Relaxed structures: Li2RuBr6

Sheets with different numbers of (0001) layers were taken from layered Li2RuBr6, stacked as in the bulk. Each sheet stands free in vacuum, and its atoms and in-plane lattice relaxed.

Li2RuBr6 (P-31m), spin-polarized, relaxed in rVV10:
{"group": "P-31m", "cell": {"a": 6.542, "c": 6.05}, "sites": [["Br", "6k", 0, 0.3154, 0.2438], ["Li", "2c", "1/3", "2/3", 0], ["Ru", "1a", 0, 0, 0]]}

Li2RuBr6 (P-31m), spin-polarized, relaxed in r2SCAN+D3(BJ)-ATM:
{"group": "P-31m", "cell": {"a": 6.512, "c": 6.175}, "sites": [["Br", "6k", 0, 0.3122, 0.2345], ["Li", "2c", "1/3", "2/3", 0], ["Ru", "1a", 0, 0, 0]]}

A sheet of Li2RuBr6 (P-31m), 1 layer, spin-polarized, relaxed in r2SCAN+D3(BJ):
9
Lattice="6.5154 0 0 -3.2577 5.6425 0 0 0 15.9499" pbc="T T F"
Br 4.486 0 6.521
Br 1.015 1.757 6.521
Br -2.243 3.885 6.521
Ru 0 0 7.975
Li 3.258 1.881 7.975
Li 0 3.762 7.975
Br 2.029 0 9.429
Br -1.015 1.757 9.429
Br 2.243 3.885 9.429

A sheet of Li2RuBr6 (P-31m), 1 layer, spin-polarized, relaxed in rVV10:
9
Lattice="6.5469 0 0 -3.2734 5.6697 0 0 0 15.9499" pbc="T T F"
Br 4.489 0 6.495
Br 1.029 1.782 6.495
Br -2.245 3.888 6.495
Ru 0 0 7.975
Li 3.273 1.89 7.975
Li 0 3.78 7.975
Br 2.058 0 9.455
Br -1.029 1.782 9.455
Br 2.245 3.888 9.455

A sheet of Li2RuBr6 (P-31m), 1 layer, spin-polarized, relaxed in r2SCAN+D3(BJ)-ATM:
9
Lattice="6.5208 0 0 -3.2604 5.6471 0 0 0 15.9499" pbc="T T F"
Br 4.49 0 6.523
Br 1.015 1.758 6.523
Br -2.245 3.889 6.523
Ru 0 0 7.975
Li 3.26 1.882 7.975
Li 0 3.765 7.975
Br 2.03 0 9.427
Br -1.015 1.758 9.427
Br 2.245 3.889 9.427

A sheet of Li2RuBr6 (P-31m), 2 layers, spin-polarized, relaxed in r2SCAN+D3(BJ):
18
Lattice="6.5062 0 0 -3.2531 5.6345 0 0 0 21.9996" pbc="T T F"
Br 4.481 0 6.477
Br 1.013 1.754 6.477
Br -2.24 3.88 6.477
Ru 0 0 7.94
Li 3.253 1.878 7.916
Li 0 3.756 7.916
Br 2.035 0 9.379
Br -1.018 1.763 9.379
Br 2.235 3.872 9.379
Br 4.471 0 12.62
Br 1.018 1.763 12.62
Br -2.235 3.872 12.62
Ru 0 0 14.06
Li 3.253 1.878 14.084
Li 0 3.756 14.084
Br 2.026 0 15.522
Br -1.013 1.754 15.522
Br 2.24 3.88 15.522

A sheet of Li2RuBr6 (P-31m), 2 layers, spin-polarized, relaxed in rVV10:
18
Lattice="6.5428 0 0 -3.2714 5.6663 0 0 0 21.9996" pbc="T T F"
Br 4.493 0 6.497
Br 1.025 1.775 6.497
Br -2.246 3.891 6.497
Li 3.271 1.889 7.927
Li 0 3.778 7.927
Ru 0 0 8.004
Br 2.068 0 9.456
Br -1.034 1.791 9.456
Br 2.238 3.876 9.456
Br 4.475 0 12.544
Br 1.034 1.791 12.544
Br -2.238 3.876 12.544
Ru 0 0 13.996
Li 3.271 1.889 14.073
Li 0 3.778 14.073
Br 2.05 0 15.503
Br -1.025 1.775 15.503
Br 2.246 3.891 15.503

A sheet of Li2RuBr6 (P-31m), 2 layers, spin-polarized, relaxed in r2SCAN+D3(BJ)-ATM:
18
Lattice="6.5164 0 0 -3.2582 5.6434 0 0 0 21.9996" pbc="T T F"
Br 4.489 0 6.458
Br 1.014 1.756 6.458
Br -2.245 3.888 6.458
Ru 0 0 7.919
Li 3.258 1.881 7.895
Li 0 3.762 7.895
Br 2.036 0 9.358
Br -1.018 1.763 9.358
Br 2.24 3.88 9.358
Br 4.48 0 12.641
Br 1.018 1.763 12.641
Br -2.24 3.88 12.641
Ru 0 0 14.081
Li 3.258 1.881 14.104
Li 0 3.762 14.104
Br 2.027 0 15.542
Br -1.014 1.756 15.542
Br 2.245 3.888 15.542
